Relaxed structures from a DFT study of randomly placed Pt atoms on Al sites in PtAl (P213); 6.2 per 100 lattice sites, or 12% of the Al sites

They can include metastable forms, forms that only their symmetry keeps from distorting, and reference structures, such as a clean host or a free molecule. Many lattices were held, and may come from another functional. Learned potentials proposed many of the starting structures, and made any amorphous part.

A periodic cell (84 Al and 108 Pt atoms), relaxed in PBEsol with the lattice free:
192
Lattice="0.0006 -9.8069 -9.7884 0.1094 -9.7887 9.7704 -14.6396 0.0827 -0.0817" pbc="T T T"
Pt -13.895 -9.037 -9.071
Pt -4.012 -9.194 -9.007
Al -11.424 -8.98 -8.201
Al -6.452 -8.95 -8.224
Pt -5.589 -11.436 -8.087
Al -1.66 -9.097 -7.957
Pt -12.887 -10.52 -6.663
Pt -7.967 -10.365 -6.695
Al -13.805 -8.119 -6.65
Al -8.997 -8.011 -6.742
Pt -3.951 -8.013 -6.569
Pt -3.107 -10.722 -6.509
Pt -11.441 -12.91 -5.857
Pt -6.623 -7.944 -5.897
Al -10.409 -10.577 -5.818
Al -5.458 -5.71 -5.758
Pt -6.45 -12.744 -5.653
Al -5.542 -10.295 -5.679
Pt -11.401 -8.05 -5.745
Pt -1.611 -13.013 -5.591
Al -0.658 -10.637 -5.602
Pt -1.448 -8.218 -5.582
Al -0.729 -5.662 -5.606
Pt -9.064 -8.928 -4.338
Pt -3.976 -13.997 -4.161
Pt -13.956 -13.9 -4.215
Pt -8.765 -13.556 -4.157
Al -12.803 -11.526 -4.186
Al -7.888 -11.173 -4.183
Pt -13.776 -9.053 -4.187
Al -12.903 -6.552 -4.196
Al -7.992 -6.561 -4.234
Pt -3.174 -6.599 -4.18
Pt -9.056 -4.229 -4.218
Pt -13.87 -4.11 -4.158
Pt -3.849 -9.212 -4.13
Al -3.085 -11.611 -3.946
Al -6.399 -13.908 -3.343
Pt -11.328 -13.843 -3.324
Pt -5.529 -11.444 -3.265
Pt -10.359 -11.3 -3.322
Al -11.371 -8.949 -3.289
Pt -6.484 -8.883 -3.348
Pt -10.474 -6.536 -3.267
Al -11.425 -4.074 -3.264
Al -6.651 -3.875 -3.312
Pt -5.608 -16.353 -3.157
Al -1.516 -9.013 -3.168
Pt -5.684 -6.264 -3.247
Al -1.729 -4.235 -3.211
Al -1.657 -13.955 -3.085
Pt -0.626 -11.532 -3.104
Pt -0.612 -6.599 -3.147
Al -4.172 -8.032 -1.894
Al -8.975 -3.051 -1.869
Al -8.895 -17.796 -1.806
Pt -12.914 -15.506 -1.766
Al -13.657 -12.966 -1.752
Pt -12.869 -10.44 -1.837
Al -8.888 -8.073 -1.848
Pt -12.938 -5.575 -1.766
Pt -8.04 -5.566 -1.802
Al -13.903 -3.161 -1.765
Pt -8.044 -15.31 -1.74
Al -9.02 -12.921 -1.748
Pt -8.102 -10.487 -1.679
Pt -3.01 -10.39 -1.665
Al -13.833 -8.041 -1.734
Al -4.124 -3.246 -1.651
Pt -3.009 -15.563 -1.623
Pt -3.979 -12.968 -1.618
Pt -3.226 -5.633 -1.603
Al -10.483 -15.367 -0.914
Al -5.455 -15.302 -0.858
Al -5.575 -10.531 -0.927
Al -10.534 -5.617 -0.871
Pt -11.357 -17.867 -0.844
Pt -6.556 -17.779 -0.84
Pt -6.618 -12.934 -0.846
Al -10.55 -10.539 -0.781
Pt -1.666 -8.054 -0.767
Pt -11.421 -8.044 -0.84
Pt -6.541 -8.04 -0.762
Al -5.679 -5.568 -0.797
Pt -11.46 -3.141 -0.848
Pt -6.559 -3.108 -0.76
Al -0.663 -15.567 -0.739
Pt -1.427 -13.068 -0.664
Pt -11.326 -12.968 -0.738
Al -0.613 -10.595 -0.673
Al -0.743 -5.672 -0.73
Pt -1.657 -3.273 -0.72
Al -0.74 -0.83 -0.706
Pt -1.511 -17.975 -0.63
Pt -9.008 -4.145 0.479
Pt -8.877 -18.772 0.626
Al -7.98 -16.274 0.643
Pt -13.748 -14.074 0.552
Al -3.192 -11.518 0.63
Pt -9.059 -8.969 0.648
Al -8.142 -6.579 0.572
Al -12.839 -16.406 0.682
Pt -8.964 -13.898 0.711
Al -8.059 -11.452 0.657
Pt -13.027 -11.41 0.732
Pt -4.112 -9.003 0.651
Pt -13.928 -8.811 0.734
Al -12.939 -6.477 0.693
Pt -13.86 -4.088 0.698
Al -12.955 -1.632 0.665
Al -3.107 -16.511 0.829
Pt -3.874 -14.013 0.839
Al -3.217 -6.581 0.755
Pt -4.148 -4.144 0.802
Al -8.083 -1.673 0.791
Al -3.147 -1.777 0.861
Pt -5.556 -16.283 1.529
Al -6.426 -13.892 1.525
Al -6.52 -9.033 1.546
Pt -5.698 -6.569 1.523
Pt -10.574 -1.566 1.506
Pt -10.41 -16.315 1.563
Pt -5.584 -11.458 1.578
Al -11.488 -9.044 1.572
Pt -10.551 -6.565 1.596
Al -11.327 -4.075 1.593
Pt -0.601 -16.451 1.748
Al -11.446 -13.794 1.687
Pt -10.407 -11.45 1.69
Pt -0.918 -11.353 1.722
Al -1.74 -8.976 1.666
Pt -0.76 -6.597 1.732
Al -1.651 -4.147 1.724
Pt -0.698 -1.75 1.737
Al -1.343 -13.872 1.772
Al -6.597 -4.071 1.763
Pt -8.167 -5.73 2.903
Pt -13.772 -12.878 3.037
Pt -8.094 -10.42 2.964
Pt -8.885 -3.125 2.992
Pt -12.813 -15.497 3.138
Pt -7.979 -15.353 3.065
Pt -2.926 -15.271 3.099
Al -4.025 -12.943 3.144
Al -9.049 -8.062 3.146
Al -4.181 -8.028 3.112
Pt -12.897 -5.576 3.146
Al -13.835 -3.169 3.142
Al -8.862 -12.91 3.217
Pt -3.207 -10.5 3.162
Al -13.875 -7.982 3.193
Pt -3.089 -5.675 3.181
Pt -12.897 -10.325 3.257
Al -4.109 -3.3 3.256
Pt -6.605 -8.203 3.947
Al -10.394 -15.418 4
Pt -6.403 -13.113 3.957
Pt -11.263 -12.966 4.123
Al -5.779 -10.642 4.1
Al -0.737 -10.562 4.136
Al -10.421 -10.499 4.12
Pt -11.422 -8.002 4.071
Pt -5.698 -5.646 4.069
Pt -1.702 -12.956 4.227
Pt -1.709 -8.11 4.168
Al -0.738 -5.697 4.179
Al -10.391 -5.459 4.186
Pt -4.189 -9.106 5.391
Al -12.953 -11.46 5.521
Pt -8.025 -6.342 5.453
Pt -4.066 -13.818 5.648
Pt -7.941 -11.421 5.573
Al -3.124 -11.411 5.648
Pt -13.911 -8.936 5.597
Pt -9.005 -8.909 5.591
Al -12.902 -6.45 5.591
Al -3.253 -6.646 5.708
Pt -10.547 -11.378 6.516
Al -11.449 -8.974 6.474
Al -6.539 -8.995 6.476
Pt -10.493 -6.635 6.529
Pt -0.711 -11.503 6.582
Al -1.764 -9.027 6.649
Pt -0.736 -6.666 6.602
Pt -5.406 -11.405 6.691
Pt -12.898 -10.504 7.989
Pt -3.998 -8.275 7.956
Al -13.82 -8.083 8.038
Pt -2.994 -10.737 8.213
Pt -7.956 -10.451 8.16
Al -10.438 -10.472 8.906
Al -5.493 -10.398 8.998

A periodic cell (84 Al and 108 Pt atoms), relaxed in PBEsol with the lattice free:
192
Lattice="4.8391 -9.7499 4.8995 14.6872 4.9093 -0.1016 -0.0758 4.8324 14.6887" pbc="T T T"
Pt 5.642 0.756 0.678
Al 11.487 3.239 0.682
Al 13.017 0.816 1.542
Pt 13.959 3.243 1.525
Al 3.204 0.736 1.613
Al 8.073 0.811 1.568
Pt 9.049 3.19 1.603
Pt 4.168 -1.696 1.656
Pt 1.709 -0.762 3.134
Pt 16.35 -0.723 3.118
Pt 11.555 -0.601 3.13
Al 10.579 1.712 3.09
Al 15.483 1.716 3.061
Pt 11.508 4.128 3.099
Al 5.72 -3.216 3.157
Pt 10.373 -3.096 3.225
Pt 6.585 -0.698 3.152
Al 5.587 1.738 3.156
Pt 13.064 1.8 3.892
Al 13.969 4.177 3.941
Al 8.928 -5.477 4.041
Pt 3.128 1.602 4.04
Pt 8.162 1.677 3.972
Al 9.12 4.091 4.047
Al 4.094 -5.64 4.133
Pt 3.231 -3.194 4.101
Pt 13.02 -3.158 4.074
Pt 17.811 -3.109 4.139
Al 4.133 -0.808 4.061
Al 9.021 -0.837 4.053
Al 13.891 -0.659 4.16
Pt 7.912 -3.141 4.423
Pt 10.472 0.728 5.455
Pt 5.44 0.764 5.507
Pt 15.569 0.854 5.507
Pt 5.575 -9.041 5.616
Al 6.482 -6.574 5.625
Al 11.41 -6.6 5.637
Pt 5.598 -4.139 5.649
Pt 15.358 -4.079 5.583
Al 1.726 -1.663 5.572
Al 11.404 -1.72 5.552
Al 16.307 -1.627 5.583
Pt 0.767 0.764 5.608
Al 6.604 3.099 5.622
Al 11.54 3.1 5.594
Pt 10.55 -4.204 5.708
Al 6.584 -1.485 5.73
Pt 13.988 3.311 6.306
Pt 8.935 -6.596 6.41
Pt 13.035 0.797 6.424
Al 17.823 -4.093 6.481
Pt 13.924 -1.779 6.527
Al 3.174 0.785 6.543
Pt 9.089 3.326 6.46
Al 13.036 5.627 6.535
Pt 4.073 -6.582 6.593
Al 3.198 -4.136 6.572
Al 12.938 -4.1 6.573
Pt 4.154 -1.699 6.554
Pt 8.994 -1.682 6.563
Pt 7.938 0.884 6.56
Pt 4.183 3.135 6.693
Al 8.201 -4.155 6.792
Pt 1.76 -0.75 7.917
Pt 11.385 -0.778 7.913
Al 10.364 1.549 7.934
Pt 6.444 -5.676 8.037
Pt 11.586 -5.739 8.026
Pt 16.262 -0.707 8.005
Al 5.751 1.573 8.038
Pt 11.412 4.05 7.996
Al 5.577 -8.104 8.06
Al 5.561 -3.242 8.099
Al 15.422 -3.198 8.07
Al 0.747 1.607 8.075
Al 15.233 1.759 8.068
Pt 6.619 4.048 8.11
Pt 6.501 -0.838 8.221
Pt 10.415 -3.274 8.29
Pt 3.16 -3.289 8.938
Pt 17.842 -3.188 8.95
Al 13.74 -0.816 8.924
Al 9.019 4.063 8.942
Pt 13.084 6.564 8.874
Al 4.044 -5.67 9.02
Pt 9.064 -5.644 8.973
Pt 13.074 -3.286 9
Pt 12.726 1.53 9.028
Pt 3.178 1.652 9
Pt 13.962 3.957 8.971
Al 4.079 4.074 9.002
Al 4.021 -0.852 9.069
Al 9.06 -0.92 9.062
Pt 7.859 -3.187 9.177
Pt 8.076 1.673 9.161
Pt 15.242 0.618 10.42
Al 11.393 3.186 10.429
Pt 16.247 3.203 10.387
Al 6.606 -6.542 10.49
Pt 15.456 -4.143 10.515
Pt 11.364 -1.754 10.502
Al 16.336 -1.697 10.469
Pt 5.545 0.727 10.531
Al 1.68 3.189 10.51
Al 6.51 3.151 10.534
Pt 10.418 5.552 10.498
Pt 15.422 5.756 10.484
Pt 5.554 -4.186 10.553
Al 6.464 -1.695 10.616
Pt 10.372 0.786 10.582
Pt 10.526 -4.256 10.822
Al 17.738 0.846 11.28
Al 12.922 5.675 11.277
Al 12.963 -4.064 11.445
Pt 18.776 -1.621 11.38
Al 12.848 0.646 11.399
Al 3.096 0.675 11.448
Al 7.949 5.715 11.381
Pt 14.052 7.99 11.433
Al 8.048 -4.199 11.493
Pt 4.112 -1.716 11.539
Pt 13.97 -1.72 11.5
Al 7.995 0.729 11.492
Pt 4.069 3.131 11.464
Pt 13.71 3.129 11.481
Pt 8.966 3.222 11.451
Pt 8.858 -1.705 11.614
Pt 16.279 -0.646 12.826
Al 15.338 1.724 12.837
Al 10.462 1.754 12.949
Pt 6.501 4.13 12.94
Pt 11.419 4.168 12.899
Al 15.407 6.533 12.931
Al 10.498 6.607 12.862
Pt 6.461 -5.673 12.977
Al 5.564 -3.254 12.985
Al 15.467 -3.172 13.033
Pt 6.51 -0.761 13.03
Pt 11.352 -0.626 12.963
Al 5.584 1.666 12.968
Pt 1.636 4.098 12.977
Pt 16.273 4.129 12.983
Al 10.534 -3.103 13.094
Pt 17.801 1.715 13.698
Al 13.8 9.04 13.728
Pt 8.034 1.713 13.826
Al 13.838 4.119 13.837
Al 8.935 4.192 13.803
Pt 7.998 6.58 13.822
Pt 12.926 6.572 13.808
Pt 7.972 -3.222 13.926
Pt 12.998 -3.243 13.854
Al 4.028 -0.791 13.917
Al 13.781 -0.804 13.933
Al 18.607 -0.723 13.933
Pt 3.141 1.667 13.919
Pt 12.878 1.731 13.857
Al 4.07 4.082 13.886
Al 8.943 -0.746 14.084
Pt 15.138 0.83 15.313
Pt 10.459 0.937 15.327
Pt 15.381 5.601 15.338
Pt 10.491 5.66 15.297
Pt 10.333 -4.258 15.408
Pt 5.61 -4.125 15.39
Pt 11.259 -1.704 15.445
Pt 16.345 -1.667 15.409
Pt 5.474 0.742 15.356
Al 1.62 3.142 15.407
Al 6.545 3.142 15.422
Al 16.292 3.113 15.38
Al 11.417 3.269 15.414
Al 6.441 -1.642 15.451
Pt 17.684 0.702 16.222
Pt 8.974 3.382 16.192
Pt 4.02 -1.677 16.343
Al 12.75 0.755 16.347
Pt 13.825 3.216 16.339
Al 7.967 -4.158 16.372
Pt 8.741 -1.748 16.437
Pt 13.791 -1.628 16.398
Al 3.119 0.718 16.37
Pt 7.959 0.915 16.503
Al 5.43 -3.281 17.846
Al 10.393 -3.164 17.805
Al 15.368 1.672 17.789
Pt 6.385 -0.873 17.93
Pt 11.315 -0.776 18.023
Pt 16.148 -0.748 17.962
Pt 7.932 -3.246 18.815
Al 13.761 -0.765 18.806

A periodic cell (84 Al and 108 Pt atoms), relaxed in PBEsol with the lattice free:
192
Lattice="-0.003 -9.7403 -9.7711 0.0525 -9.8118 9.8427 -14.6412 -4.8509 -0.0238" pbc="T T T"
Pt -14.086 -13.827 -9.111
Al -3.177 -11.46 -9.044
Pt -11.538 -13.734 -8.132
Pt -5.583 -11.383 -8.102
Al -1.773 -8.863 -8.094
Pt -0.739 -11.409 -8.041
Al -9.068 -13.027 -6.692
Al -13.762 -12.983 -6.609
Al -4.17 -12.979 -6.608
Pt -8.084 -10.529 -6.575
Pt -3.193 -10.483 -6.572
Pt -13.034 -15.412 -6.509
Pt -8.177 -15.402 -6.463
Al -5.709 -15.389 -5.764
Al -10.586 -15.407 -5.684
Al -5.615 -10.542 -5.662
Pt -6.593 -8.226 -5.73
Pt -1.72 -12.956 -5.593
Pt -6.635 -12.912 -5.577
Al -10.493 -10.505 -5.644
Al -0.815 -10.515 -5.613
Pt -1.703 -8.043 -5.603
Pt -11.436 -12.888 -5.526
Pt -4.137 -14.01 -4.313
Al -8.11 -11.41 -4.153
Pt -13.762 -8.925 -4.159
Pt -9.016 -8.926 -4.163
Pt -4.118 -8.94 -4.178
Pt -13.958 -18.753 -4.078
Al -3.169 -16.375 -4.103
Al -13.034 -16.289 -4.109
Al -8.105 -16.333 -4.062
Pt -13.921 -13.857 -4.145
Pt -9.021 -13.853 -4.129
Al -3.269 -11.483 -4.054
Al -12.976 -11.408 -4.123
Al -3.183 -6.454 -4.024
Pt -10.585 -16.28 -3.27
Al -6.524 -8.898 -3.254
Pt -5.605 -16.37 -3.211
Pt -0.708 -16.347 -3.179
Al -11.437 -13.883 -3.201
Al -6.409 -13.807 -3.179
Pt -10.524 -11.442 -3.239
Pt -5.669 -11.336 -3.23
Al -1.714 -9.023 -3.191
Al -11.47 -18.673 -3.111
Al -1.786 -13.887 -3.109
Pt -0.81 -11.464 -3.145
Al -11.38 -8.986 -3.125
Pt -0.717 -6.697 -3.128
Pt -1.657 -4.077 -3.094
Pt -5.572 -6.52 -3.045
Pt -8.038 -10.33 -1.871
Pt -7.972 -15.154 -1.769
Al -13.931 -8.06 -1.751
Al -13.92 -17.859 -1.659
Pt -3.075 -15.588 -1.682
Pt -12.983 -15.391 -1.696
Pt -4.044 -13.059 -1.748
Al -13.864 -12.974 -1.654
Pt -12.994 -10.511 -1.717
Pt -3.198 -10.44 -1.668
Al -9.007 -7.96 -1.742
Pt -8.038 -5.548 -1.749
Pt -4.036 -3.268 -1.66
Pt -12.958 -20.271 -1.624
Al -4.054 -17.882 -1.618
Al -4.13 -8.106 -1.627
Al -9.012 -12.755 -1.534
Pt -3.156 -5.806 -1.513
Pt -8.05 -20.222 -1.421
Pt -9.007 -17.64 -1.438
Pt -6.64 -3.115 -0.905
Al -5.514 -20.397 -0.767
Pt -1.592 -17.931 -0.804
Al -10.451 -15.485 -0.815
Al -5.487 -15.355 -0.813
Pt -11.454 -13.099 -0.758
Pt -6.558 -7.992 -0.767
Pt -11.538 -7.915 -0.78
Al -0.727 -5.658 -0.752
Al -10.555 -5.54 -0.762
Al -10.488 -20.16 -0.717
Pt -6.381 -17.928 -0.72
Pt -6.566 -12.995 -0.69
Al -5.733 -10.573 -0.735
Al -0.771 -10.579 -0.712
Pt -1.651 -8.135 -0.681
Al -5.604 -5.487 -0.653
Pt -11.605 -17.818 -0.648
Al -0.763 -15.553 -0.602
Pt -1.571 -13.069 -0.627
Pt -10.501 -10.531 -0.597
Pt -1.55 -3.208 -0.547
Pt -9.014 -4.01 0.535
Al -8.087 -16.362 0.612
Pt -8.971 -8.627 0.63
Al -3.216 -11.52 0.69
Al -12.837 -11.398 0.719
Pt -8.116 -11.204 0.659
Al -12.838 -21.303 0.838
Pt -13.86 -18.858 0.812
Pt -4.126 -18.939 0.794
Al -12.989 -16.299 0.781
Pt -13.867 -13.878 0.775
Pt -9.011 -13.934 0.761
Pt -4.171 -9.103 0.775
Pt -13.792 -8.981 0.76
Al -3.161 -6.682 0.836
Al -12.927 -6.389 0.789
Al -7.972 -6.328 0.821
Al -7.936 -21.28 0.892
Pt -8.904 -18.84 0.949
Pt -4.051 -13.896 0.901
Pt -3.88 -4.195 0.872
Pt -3.09 -16.435 0.972
Pt -5.749 -16.292 1.547
Pt -6.498 -4.226 1.625
Pt -10.419 -21.078 1.723
Al -11.41 -18.752 1.737
Al -6.49 -18.788 1.713
Pt -10.497 -16.363 1.68
Al -11.416 -13.904 1.688
Al -6.542 -13.89 1.713
Pt -5.557 -11.496 1.731
Pt -0.745 -11.513 1.719
Al -6.721 -9.077 1.699
Al -1.667 -9.075 1.706
Al -11.284 -8.982 1.659
Pt -5.549 -6.792 1.72
Pt -0.684 -6.609 1.705
Pt -10.506 -6.519 1.65
Al -1.643 -14 1.767
Al -1.547 -4.168 1.795
Pt -10.536 -11.505 1.909
Pt -0.551 -16.355 1.973
Pt -8.15 -15.467 3.083
Al -13.81 -17.85 3.229
Al -4.104 -17.706 3.203
Pt -12.911 -15.405 3.203
Al -8.945 -12.989 3.222
Al -13.819 -12.933 3.191
Pt -3.166 -10.59 3.205
Pt -12.92 -10.469 3.189
Al -13.917 -8.073 3.22
Pt -3.143 -5.73 3.206
Pt -12.863 -20.268 3.291
Al -8.967 -17.872 3.263
Al -4.098 -13.03 3.259
Pt -7.964 -10.67 3.305
Pt -9.084 -8.238 3.262
Al -4.105 -8.182 3.259
Pt -3.035 -15.342 3.449
Al -10.499 -15.427 4.118
Pt -6.522 -12.96 4.093
Pt -1.577 -12.92 4.126
Al -0.709 -10.522 4.12
Pt -1.644 -8.115 4.132
Pt -11.385 -17.86 4.201
Pt -5.667 -15.537 4.159
Pt -11.425 -12.94 4.165
Al -5.604 -10.57 4.185
Al -10.397 -10.435 4.225
Pt -11.606 -8.095 4.22
Pt -6.511 -8.143 4.205
Al -0.731 -5.675 4.158
Al -0.699 -15.376 4.39
Al -7.877 -16.314 5.601
Pt -8.976 -14.037 5.588
Pt -13.804 -13.876 5.604
Pt -4.104 -13.883 5.626
Al -12.959 -11.391 5.632
Al -12.851 -16.304 5.675
Pt -4.064 -9.071 5.667
Al -3.057 -11.557 5.769
Pt -8.07 -11.481 5.848
Pt -9.018 -8.935 5.848
Al -6.478 -13.847 6.519
Pt -10.425 -16.305 6.613
Al -11.378 -13.873 6.56
Pt -5.481 -11.429 6.586
Pt -0.612 -11.36 6.562
Pt -10.643 -11.342 6.625
Al -6.584 -9.091 6.631
Al -1.609 -9.025 6.56
Al -8.932 -12.878 7.946
Pt -12.901 -15.374 8.096
Al -13.816 -12.969 8.083
Pt -3.072 -10.496 8.105
Pt -11.336 -12.91 8.908
Al -0.691 -10.614 9.052
